Relaxed structures: Pm-3m BaSnO3(110) on Fd-3m ZnAl2S4(110)

3 cells of BaSnO3(110) on 1 of ZnAl2S4(110), with [1-11] along [1-10]; the film is strained by −1.2% and −1.2% in the plane and +0.8% along its normal. The learned potential PET-MAD placed the film on the substrate, for up to three pairs of terminations. DFT then relaxed up to 6 Å on each side of the interface, with the rest of the substrate held and the rest of the film rigid, and the same atoms of each slab alone.

The interface (24 Al, 21 Ba, 63 O, 48 S, 21 Sn and 12 Zn atoms), relaxed in r2SCAN+rVV10:
189
Lattice="7.0583 0 0 0 9.9819 0 0 0 56" pbc="T T F"
S 7.057 0.901 6.666
S 7.054 6.536 7.148
Al 7.054 8.889 7.454
Zn 7.057 2.343 8.477
S 1.841 3.848 8.653
S 5.213 3.845 8.653
S 1.697 8.528 8.935
S 5.356 8.527 8.933
Al 1.514 6.059 8.952
Al 5.539 6.056 8.951
Zn 3.528 9.706 9.312
Al 3.527 3.751 10.276
S 3.527 6.124 10.288
S 0 1.146 10.66
S 3.529 1.405 10.697
S 7.056 6.344 10.662
Al 0 8.763 10.698
Al 1.746 1.295 12.331
Al 5.314 1.297 12.33
S 1.934 3.66 12.29
S 5.12 3.66 12.29
Zn 3.529 7.4 12.277
S 1.674 8.834 12.37
S 5.381 8.836 12.37
Zn 7.057 4.832 12.461
S 0 1.156 13.962
S 3.529 1.339 13.962
Al 3.529 3.743 14.092
Al 0 8.734 14.092
S 3.529 6.147 14.222
S 0 6.33 14.222
Zn 3.529 0 15.857
Zn 0 2.495 15.857
S 1.894 3.835 15.857
S 5.164 3.835 15.857
Al 1.765 6.239 15.857
Al 5.294 6.239 15.857
S 1.635 8.642 15.857
S 5.423 8.642 15.857
S 3.529 6.147 17.491
S 0 6.33 17.491
Al 3.529 3.743 17.621
Al 0 8.734 17.621
S 0 1.156 17.751
S 3.529 1.339 17.751
Al 1.765 1.248 19.386
Al 5.294 1.248 19.386
S 1.894 3.651 19.386
S 5.164 3.651 19.386
Zn 0 4.991 19.386
Zn 3.529 7.486 19.386
S 1.635 8.826 19.386
S 5.423 8.826 19.386
S 0 1.156 21.02
S 3.529 1.339 21.02
Al 3.529 3.743 21.15
Al 0 8.734 21.15
S 3.529 6.147 21.28
S 0 6.33 21.28
Zn 3.566 9.942 22.845
S 1.886 3.79 22.922
S 5.183 3.847 22.92
Al 1.753 6.217 22.895
Al 5.302 6.244 22.939
S 5.456 8.624 22.916
S 1.636 8.656 22.939
Zn 7.03 2.416 23.013
S 3.456 6.124 24.536
Al 3.575 3.639 24.635
S 0.067 6.326 24.563
S 3.424 1.306 24.689
Al 0.035 8.768 24.758
S 6.966 1.181 24.989
Zn 3.396 7.94 25.919
Al 5.048 0.705 26.085
S 1.843 3.37 26.432
S 5.474 8.52 26.421
Zn 0.133 5.056 26.496
S 5.117 4.01 26.552
S 1.566 8.986 26.625
Al 1.898 1.187 27.334
Al 3.272 4.556 27.72
S 4.046 0.964 28.079
S 1.578 6.1 28.175
O 1.095 1.315 28.914
O 3.802 4.399 29.355
O 6.13 7.823 29.361
Ba 1.288 8.752 30.03
Ba 5.989 5.508 30.402
Sn 0.169 2.044 30.549
O 1.177 3.78 30.55
Sn 2.47 5.418 30.531
O 3.554 7.149 30.536
Sn 4.91 8.718 30.553
O 5.954 0.518 30.664
Ba 3.604 2.145 30.705
O 1.193 6.313 31.837
O 3.578 9.614 31.823
O 5.934 2.987 31.853
O 1.318 1.286 31.999
O 3.553 4.63 32.086
O 5.886 7.961 32.161
Sn 2.478 0.397 33.432
Sn 4.829 3.771 33.447
O 6.026 5.402 33.437
Sn 0.124 7.093 33.427
Ba 3.635 7.093 33.437
Ba 6.018 0.411 33.471
O 3.671 2.071 33.469
Ba 1.277 3.771 33.472
O 1.314 8.739 33.481
O 1.301 1.257 34.905
O 6.006 2.92 34.905
O 3.654 4.584 34.905
O 1.301 6.248 34.905
O 6.006 7.911 34.905
O 3.654 9.575 34.905
O 6.006 0.425 36.375
Sn 0.124 2.089 36.375
Ba 3.654 2.089 36.375
O 1.301 3.752 36.375
Sn 2.477 5.416 36.375
Ba 6.006 5.416 36.375
O 3.654 7.08 36.375
Ba 1.301 8.743 36.375
Sn 4.83 8.743 36.375
O 1.301 1.257 37.845
O 6.006 2.92 37.845
O 3.654 4.584 37.845
O 1.301 6.248 37.845
O 6.006 7.911 37.845
O 3.654 9.575 37.845
Sn 2.477 0.425 39.314
Ba 6.006 0.425 39.314
O 3.654 2.089 39.314
Ba 1.301 3.752 39.314
Sn 4.83 3.752 39.314
O 6.006 5.416 39.314
Sn 0.124 7.08 39.314
Ba 3.654 7.08 39.314
O 1.301 8.743 39.314
O 1.301 1.257 40.784
O 6.006 2.92 40.784
O 3.654 4.584 40.784
O 1.301 6.248 40.784
O 6.006 7.911 40.784
O 3.654 9.575 40.784
O 6.006 0.425 42.254
Sn 0.124 2.089 42.254
Ba 3.654 2.089 42.254
O 1.301 3.752 42.254
Sn 2.477 5.416 42.254
Ba 6.006 5.416 42.254
O 3.654 7.08 42.254
Ba 1.301 8.743 42.254
Sn 4.83 8.743 42.254
O 1.301 1.257 43.723
O 6.006 2.92 43.723
O 3.654 4.584 43.723
O 1.301 6.248 43.723
O 6.006 7.911 43.723
O 3.654 9.575 43.723
Sn 2.474 0.427 45.202
Ba 5.985 0.439 45.155
O 3.665 2.08 45.2
Ba 1.279 3.766 45.155
Sn 4.827 3.754 45.202
O 6.018 5.408 45.2
Sn 0.121 7.081 45.202
Ba 3.632 7.093 45.155
O 1.312 8.735 45.2
O 1.192 1.333 46.49
O 3.544 4.66 46.49
O 5.897 7.988 46.49
O 5.901 2.994 46.822
O 1.195 6.321 46.822
O 3.548 9.648 46.822
Sn 0.176 2.054 48.066
Sn 2.529 5.381 48.066
Sn 4.881 8.708 48.066
O 5.758 0.6 48.197
O 1.053 3.928 48.197
O 3.406 7.255 48.197
Ba 3.547 2.163 48.304
Ba 5.9 5.49 48.304
Ba 1.194 8.818 48.304
O 1.389 1.191 49.321
O 3.742 4.518 49.321
O 6.095 7.845 49.321

The strained slab of Pm-3m BaSnO3(110) alone (21 Ba, 63 O and 21 Sn atoms), relaxed in r2SCAN+rVV10:
105
Lattice="7.0583 0 0 0 9.9819 0 0 0 33.6" pbc="T T F"
O 1.405 1.158 6.798
O 3.758 4.485 6.798
O 6.111 7.813 6.798
Ba 3.576 2.118 7.802
Ba 5.929 5.445 7.8
Ba 1.224 8.773 7.799
O 5.797 0.547 7.941
O 1.091 3.875 7.94
O 3.444 7.202 7.939
Sn 0.199 2.01 8.054
Sn 2.552 5.338 8.053
Sn 4.905 8.665 8.053
O 5.931 2.948 9.3
O 1.226 6.275 9.3
O 3.578 9.602 9.3
O 1.22 1.289 9.626
O 3.573 4.615 9.626
O 5.925 7.942 9.626
Sn 2.499 0.384 10.909
O 3.686 2.04 10.922
Sn 4.852 3.711 10.909
O 6.039 5.367 10.923
Sn 0.146 7.038 10.909
O 1.333 8.695 10.923
Ba 6.008 0.398 10.953
Ba 1.302 3.726 10.953
Ba 3.655 7.053 10.953
O 1.323 1.216 12.391
O 6.028 2.88 12.391
O 3.675 4.543 12.391
O 1.323 6.207 12.391
O 6.028 7.871 12.391
O 3.675 9.534 12.391
O 6.028 0.384 13.86
Sn 0.146 2.048 13.86
Ba 3.675 2.048 13.86
O 1.323 3.711 13.86
Sn 2.499 5.375 13.86
Ba 6.028 5.375 13.86
O 3.675 7.039 13.86
Ba 1.323 8.702 13.86
Sn 4.852 8.702 13.86
O 1.323 1.216 15.33
O 6.028 2.88 15.33
O 3.675 4.543 15.33
O 1.323 6.207 15.33
O 6.028 7.871 15.33
O 3.675 9.534 15.33
Sn 2.499 0.384 16.8
Ba 6.028 0.384 16.8
O 3.675 2.048 16.8
Ba 1.323 3.711 16.8
Sn 4.852 3.711 16.8
O 6.028 5.375 16.8
Sn 0.146 7.039 16.8
Ba 3.675 7.039 16.8
O 1.323 8.702 16.8
O 1.323 1.216 18.27
O 6.028 2.88 18.27
O 3.675 4.543 18.27
O 1.323 6.207 18.27
O 6.028 7.871 18.27
O 3.675 9.534 18.27
O 6.028 0.384 19.739
Sn 0.146 2.048 19.739
Ba 3.675 2.048 19.739
O 1.323 3.711 19.739
Sn 2.499 5.375 19.739
Ba 6.028 5.375 19.739
O 3.675 7.039 19.739
Ba 1.323 8.702 19.739
Sn 4.852 8.702 19.739
O 1.323 1.216 21.209
O 6.028 2.88 21.209
O 3.675 4.543 21.209
O 1.323 6.207 21.209
O 6.028 7.871 21.209
O 3.675 9.534 21.209
Ba 6.007 0.398 22.641
Ba 1.301 3.725 22.641
Ba 3.654 7.053 22.641
Sn 2.496 0.386 22.688
O 3.687 2.039 22.685
Sn 4.849 3.713 22.688
O 6.04 5.367 22.685
Sn 0.143 7.041 22.688
O 1.334 8.694 22.685
O 1.214 1.292 23.975
O 3.566 4.62 23.975
O 5.919 7.947 23.975
O 5.923 2.953 24.307
O 1.217 6.28 24.307
O 3.57 9.607 24.307
Sn 0.198 2.013 25.552
Sn 2.55 5.34 25.552
Sn 4.903 8.668 25.552
O 5.78 0.559 25.683
O 1.075 3.887 25.683
O 3.428 7.214 25.683
Ba 3.569 2.122 25.79
Ba 5.922 5.45 25.79
Ba 1.216 8.777 25.79
O 1.411 1.15 26.807
O 3.764 4.477 26.807
O 6.117 7.804 26.807
